Relaxed point defects in WO3 (P21/c)

Each is one defect in a periodic cell, named by the atoms that it adds and removes. Nearby atoms may have rearranged, and its site needn't be the most stable one. Unless it was free, the lattice is the bulk crystal's, which may come from another functional.

One interstitial K atom (KO48W16, charge +1), loosely relaxed in r2SCAN:
65
Lattice="0 -10.3865 0 10.57 0 0.0106 5.0921 -5.1933 7.7446" pbc="T T T"
O 3.983 -6.747 0.036
K 1.348 -6.474 0.009
O 3.984 -1.616 0.061
O 9.262 -1.606 0.09
O 2.418 -10.628 1.746
O 7.652 -10.565 1.738
O 5.001 -10.155 1.689
W 1.255 -9.263 1.713
W 6.424 -9.029 1.672
O 7.743 -5.381 1.653
O 5.053 -4.989 1.71
O 10.346 -4.982 1.745
W 6.558 -3.999 1.655
W 1.151 -3.785 1.742
O 10.273 -10.18 1.783
O 2.479 -5.286 1.879
O 2.777 -7.96 2.11
O 8.082 -7.997 2.144
O 10.761 -7.576 2.126
O 5.473 -7.526 2.134
W 3.979 -11.798 2.196
W 9.032 -11.673 2.203
W 9.215 -6.594 2.21
W 3.824 -6.477 2.235
O 2.817 -2.799 2.192
O 8.091 -2.826 2.202
O 5.526 -2.368 2.193
O 10.749 -2.311 2.175
O 11.806 -9.365 3.837
O 6.513 -9.347 3.788
O 6.506 -4.234 3.813
O 11.771 -4.208 3.85
O 3.853 -11.375 3.902
O 9.111 -11.386 3.941
O 9.153 -6.198 3.916
O 3.906 -6.229 3.966
O 12.835 -12.77 5.546
W 6.559 -9.079 5.52
W 11.698 -8.938 5.55
W 6.415 -3.826 5.519
O 4.902 -13.212 5.59
O 10.197 -13.24 5.61
O 7.572 -12.812 5.615
O 4.899 -8.046 5.635
O 10.128 -8.02 5.555
O 7.558 -7.571 5.581
O 12.834 -7.541 5.596
W 11.855 -3.938 5.581
O 5.261 -10.557 5.888
W 9.256 -11.73 6.03
W 14.3 -11.57 6.011
O 10.639 -10.584 6.022
O 7.919 -10.24 5.979
O 5.367 -5.44 6.04
O 7.959 -5.005 6.047
O 13.276 -5.01 6.029
O 13.181 -10.159 6.069
W 14.512 -6.542 6.099
W 9.098 -6.399 6.091
O 10.643 -5.425 6.054
O 6.376 -14.159 7.714
O 11.677 -13.962 7.683
O 14.366 -11.951 7.74
O 6.409 -8.834 7.729
O 11.656 -8.756 7.691

One interstitial Cu atom (CuO48W16, charge +1), loosely relaxed in r2SCAN:
65
Lattice="0 -10.3865 0 10.57 0 0.0106 5.0921 -5.1933 7.7446" pbc="T T T"
O 1.396 -8.72 0.018
Cu 3.675 -9.041 0.111
O 9.246 -6.803 0.079
O 3.975 -1.657 0.064
O 9.267 -1.623 0.101
O 4.962 -10.068 1.545
O 7.693 -10.563 1.729
O 2.428 -10.532 1.745
O 10.298 -10.156 1.7
W 6.574 -9.154 1.671
W 1.168 -9.076 1.744
O 2.474 -5.358 1.653
O 7.725 -5.317 1.741
O 5.04 -4.97 1.653
O 10.343 -4.976 1.696
W 1.282 -3.984 1.669
W 6.486 -3.881 1.683
W 9.242 -11.788 2.243
W 3.868 -11.711 2.22
O 2.804 -7.951 2.249
O 5.491 -7.534 2.201
O 10.737 -7.536 2.202
W 9.134 -6.489 2.242
O 10.779 -2.364 2.227
O 5.487 -2.321 2.151
O 8.071 -7.954 2.252
W 3.961 -6.552 2.26
O 2.804 -2.77 2.255
O 8.083 -2.776 2.26
O 6.479 -9.414 3.844
O 6.485 -4.255 3.848
O 11.824 -4.258 3.836
O 3.95 -11.316 3.924
O 11.77 -9.416 3.861
O 9.206 -11.323 3.952
O 3.921 -6.112 3.951
O 9.168 -6.108 3.955
O 10.24 -13.203 5.542
O 7.606 -12.784 5.492
O 12.93 -12.794 5.524
W 6.457 -8.971 5.548
W 6.509 -3.831 5.547
W 11.774 -3.795 5.53
O 4.949 -13.21 5.634
W 11.828 -9.026 5.578
O 4.917 -8.002 5.584
O 10.226 -8 5.617
O 7.604 -7.566 5.551
O 12.909 -7.591 5.558
O 13.245 -10.224 6.05
W 9.139 -11.579 6.054
W 14.474 -11.64 6.114
O 5.362 -10.573 6.107
O 10.635 -10.576 6.127
O 7.957 -10.208 6.106
W 9.209 -6.473 6.099
W 14.445 -6.387 6.14
O 5.396 -5.404 6.121
O 10.669 -5.391 6.107
O 13.271 -5.012 6.099
O 8.026 -4.94 6.175
O 11.772 -13.912 7.715
O 9.059 -12.211 7.745
O 6.432 -8.725 7.717
O 11.732 -8.728 7.717

One interstitial Cu atom (CuO48W16, charge +3, atomic moments summing to 1.9 μB), loosely relaxed in r2SCAN:
65
Lattice="0 -10.3865 0 10.57 0 0.0106 5.0921 -5.1933 7.7446" pbc="T T T"
O 1.387 -8.674 0.081
O 9.257 -6.814 0.087
O 4.033 -1.694 0.05
O 9.232 -1.633 0.111
Cu 3.323 -9.122 0.411
O 2.428 -10.511 1.543
O 4.885 -10.019 1.495
W 6.583 -9.151 1.646
O 2.435 -5.403 1.643
O 7.63 -10.603 1.721
O 10.217 -10.146 1.721
O 7.619 -5.34 1.696
O 4.968 -4.95 1.658
O 10.286 -4.995 1.711
W 1.252 -4.021 1.661
W 6.41 -3.84 1.673
W 11.574 -9.022 1.877
O 2.856 -8.066 2.128
W 9.186 -11.843 2.231
W 3.836 -11.707 2.198
O 8.057 -7.963 2.212
O 5.49 -7.512 2.16
W 3.97 -6.547 2.224
W 9.009 -6.407 2.23
O 2.74 -2.735 2.201
O 10.716 -2.401 2.213
O 5.452 -2.296 2.182
O 10.697 -7.516 2.27
O 8.021 -2.827 2.251
O 11.814 -9.467 3.824
O 6.461 -9.391 3.825
O 11.826 -4.267 3.804
O 9.15 -11.366 3.937
O 3.862 -11.307 3.894
O 3.85 -6.192 3.919
O 9.046 -6.07 3.948
O 6.475 -4.309 3.854
O 10.233 -13.208 5.498
O 7.593 -12.821 5.467
O 12.932 -12.825 5.528
W 6.43 -8.981 5.536
W 6.521 -3.875 5.548
W 11.747 -3.814 5.499
O 4.959 -13.239 5.64
W 11.854 -9.086 5.583
O 4.895 -8.007 5.585
O 10.224 -8.023 5.561
O 7.58 -7.565 5.58
O 12.887 -7.638 5.569
W 9.107 -11.607 6.024
W 14.475 -11.706 6.115
O 5.317 -10.587 6.055
O 10.589 -10.592 6.12
O 13.206 -10.259 6.07
O 7.915 -10.247 6.095
W 9.227 -6.544 6.083
O 5.378 -5.423 6.134
O 10.64 -5.404 6.063
O 13.245 -5.048 6.071
W 14.43 -6.402 6.151
O 8.037 -4.89 6.355
O 11.756 -13.934 7.697
O 9.027 -12.339 7.701
O 6.38 -8.774 7.712
O 11.659 -8.726 7.708

One interstitial Cu atom (CuO48W16, charge +2, atomic moments summing to 1 μB), loosely relaxed in r2SCAN:
65
Lattice="0 -10.3865 0 10.57 0 0.0106 5.0921 -5.1933 7.7446" pbc="T T T"
O 1.429 -8.654 0.031
O 3.702 -6.833 0.023
O 9.208 -6.773 0.038
O 3.952 -1.613 0.072
O 9.184 -1.641 0.095
Cu 1.711 -6.829 0.53
O 5.014 -4.995 1.616
O 2.401 -10.632 1.721
O 5.019 -10.182 1.67
O 10.301 -10.17 1.654
W 6.505 -9.156 1.673
O 2.365 -5.437 1.684
O 10.293 -4.933 1.677
W 6.532 -4.022 1.661
W 1.179 -3.865 1.68
O 7.69 -10.59 1.752
W 1.252 -9.278 1.789
O 7.715 -5.41 1.754
O 10.883 -7.434 1.969
O 5.512 -7.526 2.133
O 10.772 -2.319 2.142
W 3.984 -11.834 2.195
W 9.116 -11.778 2.216
O 8.142 -8.03 2.195
W 9.207 -6.588 2.198
O 2.84 -2.853 2.201
O 5.535 -2.393 2.159
O 2.857 -8.006 2.33
W 3.953 -6.568 2.284
O 8.09 -2.845 2.286
O 6.432 -9.376 3.813
O 11.678 -9.368 3.801
O 6.411 -4.28 3.829
O 11.741 -4.203 3.824
O 3.936 -11.4 3.897
O 9.211 -11.351 3.923
O 9.252 -6.251 3.918
O 3.977 -6.099 3.962
O 7.577 -12.811 5.459
O 12.877 -12.806 5.535
W 6.426 -8.975 5.524
O 7.582 -7.597 5.54
O 12.863 -7.588 5.516
W 6.461 -3.831 5.523
W 11.727 -3.81 5.538
O 4.91 -13.219 5.631
O 10.181 -13.203 5.619
W 11.759 -8.976 5.565
O 4.879 -7.992 5.604
O 10.188 -8.043 5.669
W 9.12 -11.587 6.035
O 7.926 -10.218 5.976
O 13.212 -10.225 5.955
O 7.939 -5.035 6.025
W 14.414 -11.622 6.064
O 5.352 -10.596 6.094
O 10.609 -10.609 6.137
W 9.134 -6.421 6.099
W 14.428 -6.383 6.144
O 10.624 -5.403 6.081
O 13.22 -5.03 6.051
O 5.348 -5.378 6.2
O 11.72 -13.981 7.711
O 6.424 -8.759 7.702
O 11.783 -8.802 7.705

One interstitial Fe atom (FeO48W16, charge +2, atomic moments summing to 3.9 μB), loosely relaxed in r2SCAN:
65
Lattice="0 -10.3865 0 10.57 0 0.0106 5.0921 -5.1933 7.7446" pbc="T T T"
O 1.303 -8.465 0.047
O 9.214 -6.926 0.012
O 3.988 -6.824 0.04
Fe 0.674 -6.584 0.123
O 3.949 -1.711 0.065
O 9.237 -1.608 0.059
O 10.416 -5.098 1.496
O 2.452 -10.543 1.619
O 5.032 -10.204 1.625
O 2.453 -5.37 1.64
O 7.779 -5.333 1.641
W 6.547 -3.968 1.631
O 7.734 -10.514 1.724
O 10.359 -10.193 1.664
W 6.489 -9.13 1.656
O 5.074 -4.987 1.654
W 1.251 -3.885 1.669
W 1.274 -9.2 1.754
W 3.968 -11.778 2.214
W 9.143 -11.734 2.212
O 5.471 -7.567 2.164
O 10.742 -7.524 2.18
W 3.905 -6.549 2.223
O 8.04 -2.761 2.24
O 5.478 -2.384 2.211
O 10.708 -2.433 2.166
O 2.801 -7.968 2.265
O 8.034 -7.967 2.298
W 9.141 -6.57 2.267
O 2.786 -2.769 2.265
O 11.79 -9.409 3.797
O 6.548 -4.279 3.814
O 11.73 -4.309 3.817
O 3.906 -11.298 3.915
O 9.211 -11.322 3.909
O 6.41 -9.489 3.851
O 3.925 -6.115 3.922
O 9.135 -6.086 3.943
O 4.978 -13.169 5.492
O 10.245 -13.191 5.541
O 7.661 -12.818 5.528
O 12.887 -12.832 5.518
W 6.391 -9.085 5.546
W 11.74 -8.954 5.531
O 10.225 -7.987 5.535
O 7.612 -7.645 5.528
O 12.912 -7.593 5.52
W 11.631 -3.97 5.534
W 6.48 -3.803 5.493
O 4.931 -8.005 5.593
W 14.237 -11.701 5.99
W 9.175 -11.583 6.084
O 10.688 -10.578 6.069
O 7.982 -10.216 6.058
O 13.273 -10.195 6.07
W 8.997 -6.479 6.113
W 14.442 -6.382 6.104
O 10.594 -5.43 6.069
O 5.365 -5.35 6.116
O 13.239 -5.014 6.054
O 5.429 -10.644 6.23
O 7.923 -5.031 6.175
O 11.702 -13.949 7.696
O 6.486 -8.684 7.719
O 11.715 -8.726 7.676

One interstitial Fe atom (FeO48W16, charge +4, atomic moments summing to 3.9 μB), loosely relaxed in r2SCAN:
65
Lattice="0 -10.3865 0 10.57 0 0.0106 5.0921 -5.1933 7.7446" pbc="T T T"
O 9.198 -6.917 0.036
O 4.081 -6.849 0.016
O 1.467 -3.441 0.002
O 1.302 -8.217 0.109
O 3.931 -1.659 0.075
O 9.256 -1.585 0.055
Fe 0.753 -6.467 0.469
O 10.405 -5.085 1.433
O 2.306 -5.53 1.482
O 2.41 -10.556 1.613
O 10.332 -10.146 1.625
O 7.715 -5.313 1.642
O 4.991 -4.916 1.643
W 6.469 -3.914 1.627
O 7.68 -10.498 1.739
O 4.989 -10.126 1.658
W 6.472 -9.051 1.67
W 1.319 -3.74 1.713
W 1.261 -9.205 1.822
O 10.773 -7.389 2.087
O 10.682 -2.46 2.139
W 3.994 -11.678 2.221
W 9.062 -11.685 2.167
O 5.486 -7.509 2.178
W 3.872 -6.543 2.196
O 8.017 -2.747 2.199
O 5.481 -2.316 2.186
O 2.844 -8.002 2.256
O 8.047 -7.956 2.324
W 9.039 -6.477 2.261
O 2.831 -2.778 2.272
O 11.733 -9.316 3.746
O 11.792 -4.352 3.784
O 6.513 -4.233 3.779
O 3.928 -11.276 3.927
O 9.23 -11.325 3.863
O 6.4 -9.525 3.923
O 3.895 -6.115 3.894
O 9.101 -6.04 3.938
O 10.293 -13.215 5.528
O 4.953 -13.13 5.476
O 7.676 -12.807 5.498
O 12.871 -12.813 5.55
O 7.601 -7.645 5.525
O 12.908 -7.584 5.528
W 11.754 -4.099 5.524
W 6.451 -3.744 5.454
W 6.557 -9.203 5.625
W 11.711 -8.91 5.558
O 10.209 -7.956 5.557
O 4.96 -8.051 5.685
W 9.309 -11.73 6.043
W 14.198 -11.704 6.032
O 10.706 -10.569 6.016
O 8.022 -10.249 6.023
O 13.284 -10.164 6.032
O 10.563 -5.422 6.044
O 13.237 -5.047 6.014
W 4 -6.513 6.069
W 8.941 -6.433 6.124
O 5.357 -5.324 6.091
O 7.87 -4.994 6.194
O 5.509 -10.767 6.491
O 11.699 -13.947 7.713
O 11.678 -8.721 7.659

One interstitial Fe atom (FeO48W16, charge +1, atomic moments summing to 2.9 μB), loosely relaxed in r2SCAN:
65
Lattice="0 -10.3865 0 10.57 0 0.0106 5.0921 -5.1933 7.7446" pbc="T T T"
O 1.292 -8.467 0.035
O 9.246 -6.919 0.011
O 4.009 -6.849 0.023
O 9.258 -1.618 0.045
O 3.962 -1.698 0.054
Fe 0.747 -6.518 0.219
O 10.404 -5.111 1.534
O 2.443 -10.566 1.618
O 2.393 -5.44 1.554
O 7.747 -5.356 1.639
W 6.569 -3.914 1.642
O 7.732 -10.516 1.703
O 5.057 -10.227 1.658
O 10.382 -10.217 1.693
W 6.525 -9.081 1.657
O 5.063 -5.008 1.69
W 1.286 -3.828 1.676
W 1.311 -9.151 1.755
W 3.969 -11.708 2.208
W 9.161 -11.677 2.201
O 2.775 -7.974 2.243
O 5.407 -7.611 2.181
O 10.692 -7.578 2.199
W 3.912 -6.487 2.207
O 2.767 -2.781 2.234
O 8.013 -2.75 2.192
O 10.664 -2.47 2.171
O 5.418 -2.433 2.208
O 8.01 -7.944 2.278
W 9.143 -6.513 2.266
O 11.804 -9.421 3.819
O 6.556 -4.273 3.829
O 11.78 -4.314 3.818
O 3.895 -11.297 3.926
O 9.188 -11.326 3.915
O 6.447 -9.496 3.853
O 3.888 -6.102 3.918
O 9.124 -6.062 3.953
O 4.966 -13.169 5.496
O 10.26 -13.195 5.535
O 7.651 -12.812 5.541
O 12.889 -12.824 5.533
W 11.728 -8.96 5.537
O 10.214 -7.983 5.526
O 7.61 -7.638 5.529
O 12.908 -7.595 5.534
W 11.702 -3.992 5.539
W 6.466 -3.804 5.506
W 6.453 -9.123 5.555
O 4.946 -8.008 5.583
W 14.25 -11.687 6.007
O 13.235 -5.031 6.046
W 9.209 -11.647 6.064
O 10.678 -10.579 6.062
O 7.977 -10.233 6.051
O 13.263 -10.19 6.084
W 9.004 -6.466 6.103
W 14.475 -6.448 6.083
O 5.357 -5.354 6.102
O 10.591 -5.42 6.059
O 5.414 -10.641 6.221
O 7.914 -5.023 6.181
O 11.693 -13.938 7.688
O 6.461 -8.681 7.707
O 11.683 -8.727 7.671

One interstitial Fe atom (FeO48W16, charge +3, atomic moments summing to 4.8 μB), loosely relaxed in r2SCAN:
65
Lattice="0 -10.3865 0 10.57 0 0.0106 5.0921 -5.1933 7.7446" pbc="T T T"
O 4.063 -6.856 0.018
O 9.368 -6.877 0.015
O 1.325 -8.403 0.078
O 3.967 -1.699 0.073
O 9.26 -1.6 0.056
Fe 0.896 -6.462 0.334
O 2.299 -5.546 1.448
O 2.422 -10.599 1.626
O 7.741 -5.371 1.625
O 10.377 -5.031 1.566
W 6.533 -3.993 1.622
O 7.671 -10.517 1.707
O 4.995 -10.177 1.676
O 10.325 -10.167 1.655
W 6.435 -9.068 1.668
O 5.013 -4.956 1.653
W 1.202 -3.762 1.712
W 1.277 -9.233 1.761
O 10.784 -7.463 2.14
W 3.989 -11.786 2.217
W 9.046 -11.671 2.185
O 8.053 -7.981 2.241
O 5.461 -7.535 2.195
W 3.854 -6.539 2.191
O 2.829 -2.834 2.241
O 8.046 -2.772 2.195
O 5.496 -2.372 2.195
O 10.706 -2.383 2.187
O 2.834 -8.013 2.252
W 9.139 -6.56 2.259
O 11.78 -9.375 3.774
O 6.555 -4.265 3.797
O 11.807 -4.317 3.806
O 3.917 -11.341 3.93
O 9.156 -11.304 3.886
O 6.425 -9.505 3.879
O 3.852 -6.089 3.882
O 9.104 -6.121 3.943
O 4.989 -13.163 5.49
O 10.273 -13.2 5.479
O 7.683 -12.826 5.532
W 11.739 -8.954 5.527
O 10.227 -7.995 5.549
O 12.914 -7.594 5.527
W 11.62 -4.015 5.529
W 6.483 -3.796 5.478
O 12.888 -12.829 5.616
W 6.383 -9.12 5.58
O 4.931 -8.03 5.593
O 7.603 -7.672 5.555
W 14.231 -11.716 5.997
O 10.722 -10.598 6.015
O 13.309 -10.183 6.045
O 10.59 -5.453 6.026
W 9.2 -11.594 6.065
O 8.016 -10.222 6.096
W 8.964 -6.504 6.113
W 14.443 -6.386 6.098
O 5.367 -5.358 6.075
O 13.242 -5.015 6.078
O 7.915 -5.042 6.174
O 5.517 -10.707 6.339
O 11.63 -13.955 7.703
O 11.701 -8.756 7.667
O 6.455 -8.647 7.743
